Relaxed surfaces of Pt3Te8 (R-3)

Miller indices refer to the conventional cell with roughly a = 9.5 Å, c = 10.9 Å. A slab's termination, or an adsorbate's site, needn't be the most stable one. Unless it was free, the lattice is the bulk crystal's, which may come from another functional.

A (10-10) slab (24 Pt and 64 Te atoms), relaxed in RPBE with the first 46 atoms held:
88
Lattice="9.6158 0 0 0 22.4109 0 0 0 25.3634" pbc="T T F"
Te 3.709 10.371 6.51
Te 5.23 15.195 6.511
Te 3.421 22.076 6.511
Te 5.821 8.424 6.571
Te 2.249 13.542 6.722
Te 6.343 18.751 6.731
Te 7.329 0.337 7.096
Te 2.515 2.354 7.052
Pt 4.723 12.668 7.203
Te 0.066 20.004 7.218
Te 9.565 8.871 7.278
Te 7.211 11.817 7.278
Te 0.247 17.102 7.332
Pt 5.043 1.629 7.37
Te 0.27 6.086 7.377
Te 3.218 7.038 7.371
Pt 2.798 16.051 7.367
Te 6.37 3.941 7.474
Pt 7.176 16.392 7.827
Te 3.794 18.357 8.118
Pt 2.383 9.327 8.634
Pt 2.363 20.662 8.613
Pt 7.229 9.422 8.665
Pt 7.315 20.516 8.65
Te 8.31 14.371 9.193
Te 8.38 3.181 9.329
Te 1.248 11.767 9.328
Te 1.188 0.625 9.356
Te 4.808 1.623 10.044
Pt 0 5.603 10.044
Te 7.239 6.951 10.029
Te 4.808 9.583 10.044
Te 4.808 12.828 10.044
Pt 0 16.808 10.044
Te 7.239 18.157 10.029
Te 4.808 20.788 10.044
Te 2.377 4.254 10.059
Te 2.377 15.459 10.059
Te 1.202 7.989 10.707
Te 8.387 10.687 10.722
Te 1.202 19.195 10.707
Te 8.387 21.892 10.722
Pt 2.404 1.868 11.432
Pt 7.212 1.868 11.432
Pt 2.404 13.073 11.432
Pt 7.212 13.073 11.432
Te 5.996 4.285 11.942
Te 3.583 6.861 11.986
Te 6.022 15.504 12.028
Te 3.466 17.936 12.082
Te 2.396 21.747 12.646
Te 0.015 5.202 12.734
Te 9.558 13.503 12.71
Pt 4.724 20.437 12.678
Te 0 2.268 12.77
Te 7.232 7.969 12.756
Pt 4.84 9.293 12.756
Te 9.49 16.421 12.773
Te 7.177 19.31 12.798
Te 2.492 10.686 12.911
Te 3.581 3.127 13.529
Te 6.057 11.757 13.527
Te 3.615 14.296 13.514
Te 6.127 0.689 13.742
Pt 7.193 5.462 14.068
Pt 2.424 5.569 14.138
Pt 7.077 16.86 14.131
Pt 2.371 16.64 14.231
Te 0.939 18.959 14.71
Pt 7.168 20.999 15.066
Te 8.11 10.985 15.306
Pt 1.954 21.306 15.344
Te 1.627 7.892 15.361
Te 4.532 8.785 15.407
Pt 9.391 13.32 15.405
Te 4.509 20.229 15.35
Te 7.174 3.075 15.505
Te 4.87 5.995 15.466
Pt 0.063 2.27 15.621
Te 4.746 17.31 15.573
Te 2.29 12.578 15.731
Te 7.075 14.586 15.663
Te 2.54 1.382 16.045
Te 7.962 18.608 16.11
Te 8.583 6.494 16.175
Te 1.087 4.577 16.293
Te 9.188 22.155 16.31
Te 1.35 15.271 16.36

A (10-10) slab with O added as an adsorbate (1 O, 24 Pt and 64 Te atoms), relaxed in RPBE with the first 46 atoms held:
89
Lattice="9.6158 0 0 0 22.4109 0 0 0 25.3634" pbc="T T F"
Te 3.709 10.371 6.51
Te 5.23 15.195 6.511
Te 3.421 22.076 6.511
Te 5.821 8.424 6.571
Te 2.249 13.542 6.722
Te 6.343 18.751 6.731
Te 7.329 0.337 7.096
Te 2.515 2.354 7.052
Pt 4.723 12.668 7.203
Te 0.066 20.004 7.218
Te 9.565 8.871 7.278
Te 7.211 11.817 7.278
Te 0.247 17.102 7.332
Pt 5.043 1.629 7.37
Te 0.27 6.086 7.377
Te 3.218 7.038 7.371
Pt 2.798 16.051 7.367
Te 6.37 3.941 7.474
Pt 7.176 16.392 7.827
Te 3.794 18.357 8.118
Pt 2.383 9.327 8.634
Pt 2.363 20.662 8.613
Pt 7.229 9.422 8.665
Pt 7.315 20.516 8.65
Te 8.31 14.371 9.193
Te 8.38 3.181 9.329
Te 1.248 11.767 9.328
Te 1.188 0.625 9.356
Te 4.808 1.623 10.044
Pt 0 5.603 10.044
Te 7.239 6.951 10.029
Te 4.808 9.583 10.044
Te 4.808 12.828 10.044
Pt 0 16.808 10.044
Te 7.239 18.157 10.029
Te 4.808 20.788 10.044
Te 2.377 4.254 10.059
Te 2.377 15.459 10.059
Te 1.202 7.989 10.707
Te 8.387 10.687 10.722
Te 1.202 19.195 10.707
Te 8.387 21.892 10.722
Pt 2.404 1.868 11.432
Pt 7.212 1.868 11.432
Pt 2.404 13.073 11.432
Pt 7.212 13.073 11.432
Te 6.01 4.287 11.932
Te 3.581 6.868 12.01
Te 3.451 18.005 12.136
Te 6.034 15.483 12.193
Te 0.016 5.218 12.738
Te 9.576 13.585 12.668
Pt 4.734 20.455 12.714
Te 2.378 21.736 12.683
Te 0.006 2.274 12.766
Te 7.19 7.949 12.769
Pt 4.786 9.303 12.801
Te 9.551 16.533 12.802
Te 7.206 19.292 12.811
Te 2.411 10.679 12.877
Te 3.58 3.127 13.522
Te 6.06 11.686 13.489
Te 3.631 14.375 13.485
Te 6.13 0.735 13.7
Pt 7.2 5.457 14.069
Pt 2.418 5.557 14.152
Pt 2.303 16.696 14.246
Pt 7.175 16.869 14.264
Pt 7.228 21.065 14.951
Te 8.051 10.946 15.323
Te 1.622 7.871 15.385
Pt 9.559 13.147 15.351
Te 4.561 20.277 15.4
Pt 1.97 21.265 15.393
Te 7.191 3.085 15.508
Te 4.873 5.95 15.473
Te 4.535 8.735 15.463
Pt 0.078 2.283 15.613
Te 2.201 11.705 15.557
Te 4.682 17.41 15.642
Te 1.345 18.759 15.898
Te 2.558 1.379 15.983
Te 7.763 14.948 16.108
Te 7.971 18.742 16.103
Te 8.575 6.496 16.185
Te 1.092 4.584 16.317
Te 1.407 15.09 16.3
Te 9.202 22.176 16.291
O 9.293 15.99 16.963

A (10-10) slab with O added as an adsorbate (1 O, 24 Pt and 64 Te atoms), relaxed in RPBE with the first 46 atoms held:
89
Lattice="9.6158 0 0 0 22.4109 0 0 0 25.3634" pbc="T T F"
Te 3.709 10.371 6.51
Te 5.23 15.195 6.511
Te 3.421 22.076 6.511
Te 5.821 8.424 6.571
Te 2.249 13.542 6.722
Te 6.343 18.751 6.731
Te 7.329 0.337 7.096
Te 2.515 2.354 7.052
Pt 4.723 12.668 7.203
Te 0.066 20.004 7.218
Te 9.565 8.871 7.278
Te 7.211 11.817 7.278
Te 0.247 17.102 7.332
Pt 5.043 1.629 7.37
Te 0.27 6.086 7.377
Te 3.218 7.038 7.371
Pt 2.798 16.051 7.367
Te 6.37 3.941 7.474
Pt 7.176 16.392 7.827
Te 3.794 18.357 8.118
Pt 2.383 9.327 8.634
Pt 2.363 20.662 8.613
Pt 7.229 9.422 8.665
Pt 7.315 20.516 8.65
Te 8.31 14.371 9.193
Te 8.38 3.181 9.329
Te 1.248 11.767 9.328
Te 1.188 0.625 9.356
Te 4.808 1.623 10.044
Pt 0 5.603 10.044
Te 7.239 6.951 10.029
Te 4.808 9.583 10.044
Te 4.808 12.828 10.044
Pt 0 16.808 10.044
Te 7.239 18.157 10.029
Te 4.808 20.788 10.044
Te 2.377 4.254 10.059
Te 2.377 15.459 10.059
Te 1.202 7.989 10.707
Te 8.387 10.687 10.722
Te 1.202 19.195 10.707
Te 8.387 21.892 10.722
Pt 2.404 1.868 11.432
Pt 7.212 1.868 11.432
Pt 2.404 13.073 11.432
Pt 7.212 13.073 11.432
Te 6.015 4.298 11.972
Te 3.58 6.847 12.007
Te 6.044 15.501 12.062
Te 3.494 17.969 12.096
Te 0.038 5.131 12.739
Te 9.572 13.521 12.695
Pt 4.734 20.497 12.735
Te 2.384 21.781 12.712
Te 9.611 2.209 12.841
Te 7.251 7.968 12.755
Pt 4.86 9.292 12.76
Te 9.527 16.45 12.795
Te 2.515 10.681 12.922
Te 7.095 19.227 12.942
Te 3.618 3.1 13.53
Te 3.647 14.27 13.497
Te 6.191 0.651 13.561
Te 6.098 11.761 13.553
O 7.93 22.217 13.848
Pt 7.256 5.46 14.085
Pt 2.462 5.536 14.17
Pt 7.106 16.766 14.217
Pt 2.439 16.612 14.251
Te 1.043 18.926 14.762
Pt 8.03 20.566 15.064
Te 8.187 10.91 15.26
Te 1.647 7.841 15.384
Te 4.604 8.768 15.415
Pt 9.457 13.252 15.375
Te 4.583 20.256 15.402
Te 4.936 5.987 15.486
Te 7.256 3.073 15.555
Te 4.718 17.376 15.626
Te 2.35 12.496 15.67
Te 7.118 14.455 15.653
Pt 2.09 21.166 15.662
Pt 0.137 2.194 15.762
Te 2.634 1.319 16.116
Te 8.649 6.456 16.193
Te 8.274 18.253 16.242
Te 1.148 4.529 16.329
Te 1.401 15.214 16.351
Te 9.409 22.081 16.727

A (10-10) slab with CO added as an adsorbate (1 C, 1 O, 24 Pt and 64 Te atoms), relaxed in RPBE with the first 46 atoms held:
90
Lattice="9.6158 0 0 0 22.4109 0 0 0 25.3634" pbc="T T F"
Te 3.709 10.371 6.51
Te 5.23 15.195 6.511
Te 3.421 22.076 6.511
Te 5.821 8.424 6.571
Te 2.249 13.542 6.722
Te 6.343 18.751 6.731
Te 7.329 0.337 7.096
Te 2.515 2.354 7.052
Pt 4.723 12.668 7.203
Te 0.066 20.004 7.218
Te 9.565 8.871 7.278
Te 7.211 11.817 7.278
Te 0.247 17.102 7.332
Pt 5.043 1.629 7.37
Te 0.27 6.086 7.377
Te 3.218 7.038 7.371
Pt 2.798 16.051 7.367
Te 6.37 3.941 7.474
Pt 7.176 16.392 7.827
Te 3.794 18.357 8.118
Pt 2.383 9.327 8.634
Pt 2.363 20.662 8.613
Pt 7.229 9.422 8.665
Pt 7.315 20.516 8.65
Te 8.31 14.371 9.193
Te 8.38 3.181 9.329
Te 1.248 11.767 9.328
Te 1.188 0.625 9.356
Te 4.808 1.623 10.044
Pt 0 5.603 10.044
Te 7.239 6.951 10.029
Te 4.808 9.583 10.044
Te 4.808 12.828 10.044
Pt 0 16.808 10.044
Te 7.239 18.157 10.029
Te 4.808 20.788 10.044
Te 2.377 4.254 10.059
Te 2.377 15.459 10.059
Te 1.202 7.989 10.707
Te 8.387 10.687 10.722
Te 1.202 19.195 10.707
Te 8.387 21.892 10.722
Pt 2.404 1.868 11.432
Pt 7.212 1.868 11.432
Pt 2.404 13.073 11.432
Pt 7.212 13.073 11.432
Te 6.021 4.294 11.913
Te 3.573 6.842 11.999
Te 3.497 18.026 12.114
Te 6.038 15.478 12.161
Te 0.021 5.143 12.743
Te 9.587 13.571 12.677
Te 2.456 21.714 12.655
Te 9.589 2.216 12.794
Te 7.192 7.948 12.765
Pt 4.793 9.292 12.791
Te 9.567 16.548 12.773
Te 7.263 19.298 12.8
Pt 4.825 20.467 12.75
Te 2.43 10.671 12.873
Te 3.615 3.08 13.514
Te 6.055 11.69 13.487
Te 3.618 14.365 13.506
Te 6.096 0.605 13.567
Pt 2.395 5.544 14.129
Pt 7.191 5.457 14.067
Pt 2.305 16.724 14.215
Pt 7.238 16.862 14.204
Pt 1.481 21.585 15.092
Pt 0.006 13.071 15.328
Te 1.605 7.871 15.402
Te 4.537 8.723 15.449
Te 8.022 10.957 15.363
Te 4.626 20.007 15.42
Te 7.113 3.066 15.474
Te 4.838 5.931 15.453
Te 2.315 11.798 15.498
Te 4.821 17.188 15.572
Te 1.338 19.008 15.649
Pt 9.597 2.261 15.752
Te 2.52 1.441 15.88
Te 7.935 14.972 16.099
Te 8.562 6.493 16.172
Te 8.117 18.543 16.212
Te 1.061 4.563 16.292
Te 1.179 15.293 16.283
Pt 6.983 20.932 16.403
Te 9.326 22.243 16.959
C 6.13 22.236 17.463
O 5.631 0.486 18.271

A (10-10) slab with CO added as an adsorbate (1 C, 1 O, 24 Pt and 64 Te atoms), relaxed in RPBE with the first 46 atoms held:
90
Lattice="9.6158 0 0 0 22.4109 0 0 0 25.3634" pbc="T T F"
Te 3.709 10.371 6.51
Te 5.23 15.195 6.511
Te 3.421 22.076 6.511
Te 5.821 8.424 6.571
Te 2.249 13.542 6.722
Te 6.343 18.751 6.731
Te 7.329 0.337 7.096
Te 2.515 2.354 7.052
Pt 4.723 12.668 7.203
Te 0.066 20.004 7.218
Te 9.565 8.871 7.278
Te 7.211 11.817 7.278
Te 0.247 17.102 7.332
Pt 5.043 1.629 7.37
Te 0.27 6.086 7.377
Te 3.218 7.038 7.371
Pt 2.798 16.051 7.367
Te 6.37 3.941 7.474
Pt 7.176 16.392 7.827
Te 3.794 18.357 8.118
Pt 2.383 9.327 8.634
Pt 2.363 20.662 8.613
Pt 7.229 9.422 8.665
Pt 7.315 20.516 8.65
Te 8.31 14.371 9.193
Te 8.38 3.181 9.329
Te 1.248 11.767 9.328
Te 1.188 0.625 9.356
Te 4.808 1.623 10.044
Pt 0 5.603 10.044
Te 7.239 6.951 10.029
Te 4.808 9.583 10.044
Te 4.808 12.828 10.044
Pt 0 16.808 10.044
Te 7.239 18.157 10.029
Te 4.808 20.788 10.044
Te 2.377 4.254 10.059
Te 2.377 15.459 10.059
Te 1.202 7.989 10.707
Te 8.387 10.687 10.722
Te 1.202 19.195 10.707
Te 8.387 21.892 10.722
Pt 2.404 1.868 11.432
Pt 7.212 1.868 11.432
Pt 2.404 13.073 11.432
Pt 7.212 13.073 11.432
Te 6.009 4.289 11.943
Te 3.586 6.869 11.995
Te 6.028 15.515 12.027
Te 3.449 17.953 12.114
Te 0.022 5.216 12.734
Te 9.556 13.564 12.697
Pt 4.722 20.435 12.688
Te 2.377 21.722 12.692
Te 0.006 2.276 12.765
Te 7.239 7.974 12.761
Pt 4.843 9.302 12.763
Te 9.525 16.493 12.795
Te 7.201 19.309 12.789
Te 2.485 10.676 12.896
Te 3.586 3.132 13.519
Te 6.06 11.763 13.529
Te 3.599 14.335 13.502
Te 6.146 0.71 13.728
Pt 7.207 5.46 14.071
Pt 2.432 5.567 14.145
Pt 7.119 16.865 14.121
Pt 2.308 16.661 14.239
Pt 7.226 21.013 14.995
Te 8.128 10.944 15.257
Te 1.64 7.883 15.384
Te 4.55 8.779 15.42
Pt 9.419 13.273 15.361
Te 4.559 20.233 15.364
Pt 1.96 21.23 15.389
Te 7.196 3.072 15.506
Te 4.889 5.997 15.477
Pt 0.082 2.256 15.604
Te 2.312 12.491 15.64
Te 7.125 14.584 15.646
Te 4.745 17.354 15.585
Te 1.344 18.704 15.886
Te 2.557 1.345 15.977
Te 7.946 18.622 16.088
Te 8.595 6.474 16.186
Te 1.106 4.559 16.297
Te 9.206 22.144 16.294
Te 1.369 15.193 16.368
C 9.422 13.918 20.358
O 8.337 13.955 20.704

A (10-10) slab (24 Pt and 64 Te atoms), relaxed in RPBE with the first 46 atoms held:
88
Lattice="9.6158 0 0 0 22.4109 0 0 0 25.3634" pbc="T T F"
Te 3.709 10.371 6.51
Te 5.23 15.195 6.511
Te 3.421 22.076 6.511
Te 5.821 8.424 6.571
Te 2.249 13.542 6.722
Te 6.343 18.751 6.731
Te 7.329 0.337 7.096
Te 2.515 2.354 7.052
Pt 4.723 12.668 7.203
Te 0.066 20.004 7.218
Te 9.565 8.871 7.278
Te 7.211 11.817 7.278
Te 0.247 17.102 7.332
Pt 5.043 1.629 7.37
Te 0.27 6.086 7.377
Te 3.218 7.038 7.371
Pt 2.798 16.051 7.367
Te 6.37 3.941 7.474
Pt 7.176 16.392 7.827
Te 3.794 18.357 8.118
Pt 2.383 9.327 8.634
Pt 2.363 20.662 8.613
Pt 7.229 9.422 8.665
Pt 7.315 20.516 8.65
Te 8.31 14.371 9.193
Te 8.38 3.181 9.329
Te 1.248 11.767 9.328
Te 1.188 0.625 9.356
Te 4.808 1.623 10.044
Pt 0 5.603 10.044
Te 7.239 6.951 10.029
Te 4.808 9.583 10.044
Te 4.808 12.828 10.044
Pt 0 16.808 10.044
Te 7.239 18.157 10.029
Te 4.808 20.788 10.044
Te 2.377 4.254 10.059
Te 2.377 15.459 10.059
Te 1.202 7.989 10.707
Te 8.387 10.687 10.722
Te 1.202 19.195 10.707
Te 8.387 21.892 10.722
Pt 2.404 1.868 11.432
Pt 7.212 1.868 11.432
Pt 2.404 13.073 11.432
Pt 7.212 13.073 11.432
Te 6.007 4.288 11.928
Te 3.58 6.868 12.008
Te 3.444 17.979 12.137
Te 6.022 15.478 12.207
Te 0.015 5.215 12.736
Te 9.573 13.565 12.68
Pt 4.722 20.435 12.704
Te 2.374 21.732 12.684
Te 0.007 2.268 12.765
Te 7.197 7.957 12.769
Pt 4.787 9.302 12.792
Te 9.545 16.529 12.778
Te 7.198 19.309 12.804
Te 2.411 10.675 12.868
Te 3.577 3.135 13.521
Te 6.033 11.689 13.477
Te 3.608 14.363 13.517
Te 6.143 0.744 13.72
Pt 7.194 5.456 14.065
Pt 2.415 5.568 14.149
Pt 2.277 16.693 14.241
Pt 7.203 16.893 14.239
Pt 7.226 21.07 14.969
Pt 9.558 13.07 15.33
Te 1.627 7.889 15.395
Te 7.975 10.945 15.366
Te 4.553 20.267 15.381
Pt 1.969 21.272 15.399
Te 7.189 3.086 15.509
Te 4.865 5.961 15.476
Te 4.534 8.748 15.458
Te 2.248 11.787 15.513
Pt 0.078 2.287 15.619
Te 4.68 17.389 15.637
Te 1.365 18.759 15.905
Te 2.559 1.388 15.985
Te 7.904 15.03 16.114
Te 7.946 18.733 16.114
Te 8.572 6.501 16.173
Te 1.09 4.592 16.309
Te 1.159 15.233 16.305
Te 9.208 22.18 16.297
